Relaxed surfaces of Y2C (R-3m)

Miller indices refer to the conventional cell with roughly a = 3.6 Å, c = 18.0 Å. A slab's termination, or an adsorbate's site, needn't be the most stable one. Unless it was free, the lattice is the bulk crystal's, which may come from another functional.

A (0001) slab (3 C and 6 Y atoms, net moment 2.6 μB), relaxed in r2SCAN+D4:
9
Lattice="3.6106 0 0 -1.8053 3.1269 0 0 0 30.197" pbc="T T F"
Y 0 0 7.663
C 0 2.085 8.979
Y 1.805 1.042 10.331
Y 0 2.085 13.757
C 1.805 1.042 15.098
Y 0 0 16.44
Y 1.805 1.042 19.866
C 0 0 21.218
Y 0 2.085 22.534

A (10-17) slab (6 C and 12 Y atoms, net moment 3.4 μB), relaxed in r2SCAN+D4:
18
Lattice="3.6106 0 0 -1.8053 9.5152 0 0 0 26.0535" pbc="T T F"
Y 0 8.592 7.755
C 1.805 6.952 8.238
Y 0 5.391 8.43
Y 0 1.588 9.648
C 0 9.446 10.009
Y 1.805 7.773 10.474
Y 1.805 3.996 11.656
C 0 2.314 12.013
Y 1.805 0.678 12.377
Y 0 6.365 13.677
C 1.805 4.728 14.041
Y 0 3.047 14.397
Y 1.805 8.784 15.579
C 0 7.112 16.044
Y 1.805 5.455 16.406
Y 1.805 1.651 17.624
C 0 0.09 17.815
Y 0 7.965 18.299

A (10-14) slab (4 C and 8 Y atoms, net moment 0.9 μB), relaxed in r2SCAN+D4:
12
Lattice="3.6106 0 0 0 7.3952 0 0 0 23.2581" pbc="T T F"
Y 0 3.945 7.721
C 1.805 5.503 7.941
Y 0 7.219 7.922
Y 1.805 5.665 10.317
C 0 7.37 10.341
Y 1.805 1.682 10.416
Y 0 0.081 12.842
C 1.805 1.788 12.917
Y 0 3.493 12.941
Y 1.805 1.939 15.336
C 0 3.655 15.317
Y 1.805 5.213 15.537
